Relaxed structures: P-3m1 Pr2O2S(0001) on R-3m CuInO2(01-12)

3 cells of Pr2O2S(0001) on 2 of CuInO2(01-12), with [01-10] along [2-1-10]; the film is strained by +1.6% and −4.7% in the plane and +1.6% along its normal. The learned potential PET-MAD placed the film on the substrate, for up to three pairs of terminations. DFT then relaxed up to 6 Å on each side of the interface, with the rest of the substrate held and the rest of the film rigid, and the same atoms of each slab alone.

The interface (18 Cu, 18 In, 54 O, 18 Pr and 9 S atoms), relaxed in r2SCAN+rVV10:
117
Lattice="-6.5986 0 0 -3.2993 -6.0915 0 0 0 57.6" pbc="T T F"
O -6.599 -5.45 6.932
O -3.299 -5.45 6.932
In -8.248 -4.321 7.533
In -4.949 -4.321 7.533
Cu -6.598 -1.087 7.528
Cu -3.299 -1.087 7.528
O -6.598 -2.881 7.955
O -3.299 -2.881 7.955
O -8.248 -4.495 9.68
O -4.949 -4.495 9.68
In -6.599 -3.168 10.143
In -3.3 -3.168 10.143
Cu -4.947 -0.137 10.243
Cu -1.647 -0.137 10.243
O -4.949 -1.887 10.738
O -1.65 -1.887 10.738
O -6.599 -3.622 12.291
O -3.299 -3.622 12.291
Cu -6.599 -5.361 12.864
Cu -3.299 -5.361 12.864
In -4.949 -2.315 12.864
In -1.65 -2.315 12.864
O -6.599 -1.009 13.436
O -3.299 -1.009 13.436
O -4.949 -2.728 15.005
O -1.65 -2.728 15.005
Cu -8.248 -4.467 15.578
Cu -4.949 -4.467 15.578
In -6.599 -1.422 15.578
In -3.299 -1.422 15.578
O -4.949 -0.115 16.15
O -1.65 -0.115 16.15
O -6.599 -1.835 17.719
O -3.299 -1.835 17.719
Cu -6.599 -3.574 18.291
Cu -3.299 -3.574 18.291
In -4.949 -0.528 18.291
In -1.65 -0.528 18.291
O -6.599 -5.313 18.864
O -3.299 -5.313 18.864
O -4.949 -0.941 20.433
O -1.65 -0.941 20.433
In -6.599 -5.726 21.006
In -3.299 -5.726 21.006
Cu -4.949 -2.68 21.006
Cu -1.65 -2.68 21.006
O -8.248 -4.42 21.578
O -4.949 -4.42 21.578
O -6.599 -0.048 23.147
O -3.299 -0.048 23.147
In -8.248 -4.833 23.719
In -4.949 -4.833 23.719
Cu -6.599 -1.787 23.719
Cu -3.299 -1.787 23.719
O -6.599 -3.526 24.292
O -3.299 -3.526 24.292
O -4.941 -5.266 25.857
O -8.254 -5.231 25.858
In -6.581 -3.965 26.442
In -3.309 -3.893 26.411
Cu -5.002 -0.873 26.401
Cu -1.605 -0.908 26.482
O -1.619 -2.675 27.009
O -4.975 -2.603 26.962
O -3.404 -4.353 28.506
O -6.479 -4.397 28.627
Cu -0.256 -0.071 28.711
Cu -3.065 -0.105 29.031
In -8.229 -3.244 29.15
In -4.954 -2.854 29.128
O -6.724 -1.694 29.537
O -3.163 -1.836 29.64
O -8.397 -4.271 31.132
O -5.1 -2.688 31.345
O -1.812 -0.301 31.578
Pr -6.21 -0.45 31.673
Pr -2.903 -2.337 32.073
Pr -6.233 -4.504 32.157
S -7.263 -2.394 33.94
S -4.099 -0.401 33.934
S -3.945 -4.446 33.958
Pr -8.393 -4.442 35.903
Pr -5.086 -2.423 35.901
Pr -1.78 -0.381 35.889
O -6.134 -4.445 36.542
O -2.835 -2.415 36.542
O -6.134 -0.384 36.542
O -8.422 -4.446 38.327
O -5.122 -2.415 38.327
O -1.823 -0.385 38.327
Pr -6.172 -4.445 38.968
Pr -2.873 -2.415 38.968
Pr -6.172 -0.384 38.968
S -3.976 -4.447 40.92
S -7.275 -2.416 40.92
S -3.976 -0.386 40.92
Pr -8.38 -4.445 42.873
Pr -5.081 -2.415 42.873
Pr -1.782 -0.384 42.873
O -6.134 -4.445 43.514
O -2.835 -2.415 43.514
O -6.134 -0.384 43.514
O -8.422 -4.446 45.298
O -5.122 -2.415 45.298
O -1.823 -0.385 45.298
Pr -6.17 -4.447 45.968
Pr -2.871 -2.417 45.968
Pr -6.17 -0.386 45.968
S -3.956 -4.444 47.958
S -7.256 -2.414 47.958
S -3.956 -0.384 47.958
Pr -8.356 -4.445 49.96
Pr -5.057 -2.414 49.96
Pr -1.758 -0.384 49.96
O -6.123 -4.446 50.573
O -2.824 -2.415 50.573
O -6.123 -0.385 50.573

The strained slab of P-3m1 Pr2O2S(0001) alone (18 O, 18 Pr and 9 S atoms), relaxed in r2SCAN+rVV10:
45
Lattice="-6.5986 0 0 -3.2993 -6.0915 0 0 0 33.6" pbc="T T F"
O -8.422 -4.45 7.243
O -5.123 -2.419 7.243
O -1.824 -0.389 7.243
Pr -6.184 -4.45 7.868
Pr -2.885 -2.42 7.868
Pr -6.184 -0.389 7.868
S -3.982 -4.449 9.826
S -7.281 -2.419 9.826
S -3.982 -0.389 9.826
Pr -8.371 -4.449 11.777
Pr -5.072 -2.419 11.777
Pr -1.773 -0.388 11.777
O -6.12 -4.449 12.422
O -2.821 -2.419 12.422
O -6.12 -0.388 12.422
O -8.408 -4.45 14.207
O -5.108 -2.419 14.207
O -1.809 -0.389 14.207
Pr -6.158 -4.449 14.848
Pr -2.859 -2.419 14.848
Pr -6.158 -0.388 14.848
S -3.962 -4.45 16.8
S -7.261 -2.42 16.8
S -3.962 -0.39 16.8
Pr -8.366 -4.449 18.752
Pr -5.067 -2.418 18.752
Pr -1.768 -0.388 18.752
O -6.12 -4.449 19.394
O -2.821 -2.419 19.394
O -6.12 -0.388 19.394
O -8.408 -4.45 21.178
O -5.108 -2.419 21.178
O -1.809 -0.389 21.178
Pr -6.156 -4.451 21.848
Pr -2.857 -2.421 21.848
Pr -6.156 -0.39 21.848
S -3.942 -4.448 23.838
S -7.242 -2.418 23.838
S -3.942 -0.387 23.838
Pr -8.342 -4.449 25.84
Pr -5.043 -2.418 25.84
Pr -1.744 -0.388 25.84
O -6.109 -4.45 26.452
O -2.81 -2.419 26.452
O -6.109 -0.389 26.452
